Relaxed surfaces of Hf3LaN4 (R-3m)

Miller indices refer to the conventional cell with roughly a = 3.3 Å, c = 33.4 Å. A slab's termination, or an adsorbate's site, needn't be the most stable one. Unless it was free, the lattice is the bulk crystal's, which may come from another functional.

A (01-18) slab (15 Hf, 5 La and 20 N atoms), relaxed in r2SCAN:
40
Lattice="3.2574 0 0 0 13.5355 0 0 0 25.5431" pbc="T T F"
N 0 3.043 7.819
La 1.629 5.246 7.939
Hf 1.629 1.704 8.085
N 0 13.499 8.104
N 0 7.381 8.248
N 0 10.415 8.177
Hf 1.629 11.955 8.3
Hf 1.629 8.812 8.373
N 1.629 1.586 10.163
Hf 0 0.123 10.414
La 0 3.681 10.374
N 1.629 12.043 10.425
Hf 0 7.104 10.462
N 1.629 8.793 10.499
Hf 0 10.427 10.502
N 1.629 5.712 10.584
N 0 13.534 12.577
N 0 7.23 12.737
Hf 1.629 12.074 12.715
La 1.629 2.064 12.772
Hf 1.629 5.59 12.828
Hf 1.629 8.832 12.772
N 0 10.434 12.806
N 0 4.13 12.966
Hf 0 7.237 15.041
N 1.629 8.871 15.044
N 1.629 11.952 14.959
Hf 0 4.006 15.129
N 1.629 5.621 15.118
Hf 0 10.56 15.081
La 0 0.447 15.169
N 1.629 2.542 15.38
Hf 1.629 5.709 17.243
Hf 1.629 8.852 17.171
N 0 10.283 17.295
N 0 4.165 17.439
N 0 7.249 17.366
Hf 1.629 2.425 17.458
La 1.629 12.418 17.605
N 0 1.085 17.725

A (0001) slab (6 Hf, 2 La and 8 N atoms), relaxed in r2SCAN:
16
Lattice="3.2574 0 0 0 5.642 0 0 0 26.8926" pbc="T T F"
La 0 5.426 8.092
N 1.629 0.866 9.633
N 0 3.812 9.764
Hf 0 1.89 10.709
Hf 1.629 4.652 10.898
N 1.629 2.783 12.143
N 0 0.034 12.157
Hf 1.629 0.94 13.446
Hf 0 3.761 13.446
N 0 1.847 14.735
N 1.629 4.74 14.75
Hf 1.629 2.87 15.994
Hf 0 5.632 16.183
N 0 3.711 17.129
N 1.629 1.014 17.26
La 0 2.096 18.801

A (0 1 -1 11) slab (30 Hf, 10 La and 40 N atoms), relaxed in r2SCAN:
80
Lattice="6.5148 0 0 1.6287 15.2843 0 0 0 26.0243" pbc="T T F"
La 6.515 13.133 7.599
N 4.956 14.655 8.369
N 8.073 14.656 8.369
Hf 1.629 0.706 8.688
Hf 4.886 0.861 8.759
N 3.243 2.331 8.766
N 6.529 2.33 8.768
Hf 1.63 3.778 9.158
Hf 4.885 3.825 9.166
N 3.258 5.343 9.199
N 6.514 5.344 9.199
N 3.256 8.379 9.329
N 6.516 8.379 9.344
Hf 1.628 6.992 9.405
Hf 4.887 7.003 9.407
La 1.628 10.447 9.638
La 4.886 10.45 9.64
N 6.515 12.593 10.174
N 3.257 12.566 10.363
Hf 1.662 13.964 10.448
Hf 4.853 13.964 10.448
N 1.628 0.343 10.783
N 4.887 0.367 10.814
Hf 3.241 1.965 11.076
Hf 6.531 1.966 11.077
N 1.627 3.564 11.296
N 4.887 3.558 11.282
N 1.629 6.615 11.444
N 4.885 6.613 11.446
Hf 3.254 5.138 11.53
Hf 6.517 5.139 11.531
La 3.257 8.634 11.922
La 6.515 8.626 11.933
N 1.629 10.623 12.334
N 4.886 10.623 12.334
Hf 6.515 12.071 12.437
Hf 3.258 12.051 12.469
N 1.62 13.709 12.69
N 4.895 13.707 12.689
Hf 1.631 0 13.002
Hf 4.884 0.023 13.022
N 3.249 1.601 13.336
N 6.523 1.599 13.334
Hf 1.629 3.237 13.588
Hf 4.885 3.256 13.555
N 3.258 4.685 13.69
N 6.515 4.684 13.69
La 1.628 6.682 14.092
La 4.886 6.673 14.102
Hf 1.626 10.168 14.493
Hf 4.889 10.169 14.494
N 3.258 8.694 14.578
N 6.514 8.692 14.58
N 6.516 11.744 14.728
N 3.256 11.75 14.742
Hf 1.612 13.341 14.947
Hf 4.903 13.343 14.948
N 3.257 14.941 15.21
N 6.516 14.964 15.241
Hf 3.291 1.343 15.576
Hf 6.482 1.344 15.576
N 4.886 2.742 15.661
N 1.628 2.715 15.85
La 3.258 4.858 16.384
La 6.515 4.861 16.387
Hf 3.257 8.305 16.617
Hf 6.516 8.315 16.619
N 1.628 6.929 16.68
N 4.887 6.929 16.695
N 1.63 9.964 16.825
N 4.886 9.965 16.825
Hf 3.258 11.482 16.858
Hf 6.514 11.53 16.866
N 1.615 12.978 17.256
N 4.9 12.977 17.258
Hf 3.258 14.446 17.266
Hf 6.515 14.601 17.336
N 0.071 0.651 17.655
N 3.187 0.652 17.655
La 1.629 2.175 18.426

A (01-15) slab (24 Hf, 8 La and 32 N atoms), relaxed in r2SCAN:
64
Lattice="6.5148 0 0 1.6287 12.1953 0 0 0 26.0516" pbc="T T F"
La 4.886 2.119 6.638
N 3.363 0.965 7.823
N 6.408 0.966 7.824
Hf 3.258 12.019 8.451
Hf 6.515 11.847 8.597
N 1.648 10.39 8.908
N 4.867 10.389 8.908
Hf 6.515 8.914 9.402
Hf 3.258 8.962 9.364
N 1.631 7.419 9.568
N 4.883 7.418 9.57
Hf 3.262 5.878 9.951
Hf 6.511 5.866 9.959
La 3.263 2.435 10.092
La 6.508 2.429 10.094
N 1.629 4.445 10.159
N 4.885 4.471 10.23
N 1.63 0.297 10.475
N 4.887 0.282 10.559
Hf 1.642 11.08 11.126
Hf 4.873 11.082 11.125
N 3.258 9.455 11.399
N 6.515 9.459 11.427
Hf 1.625 7.873 11.849
Hf 4.89 7.872 11.85
N 3.255 6.266 11.99
N 6.517 6.258 11.998
Hf 1.628 4.63 12.41
Hf 4.887 4.623 12.404
N 3.257 3.224 12.71
N 6.515 3.22 12.711
La 1.63 1.214 13.003
La 4.885 1.193 13.048
N 1.629 11.382 13.341
N 4.886 11.379 13.341
Hf 3.257 9.979 13.647
Hf 6.516 9.973 13.641
N 1.627 8.344 14.053
N 4.888 8.336 14.061
Hf 3.253 6.731 14.202
Hf 6.519 6.73 14.203
N 1.628 5.143 14.624
N 4.886 5.148 14.653
Hf 3.27 3.52 14.926
Hf 6.502 3.522 14.926
N 1.628 2.125 15.492
N 4.885 2.111 15.577
N 3.258 10.132 15.821
N 6.514 10.157 15.893
La 1.635 12.174 15.957
La 4.88 12.167 15.96
Hf 1.633 8.736 16.092
Hf 4.881 8.725 16.1
N 3.261 7.185 16.481
N 6.512 7.183 16.484
Hf 1.629 5.689 16.649
Hf 4.886 5.641 16.688
N 3.277 4.214 17.143
N 6.495 4.212 17.144
Hf 1.628 2.755 17.455
Hf 4.886 2.584 17.601
N 3.151 1.443 18.228
N 6.621 1.441 18.228
La 1.629 0.289 19.414
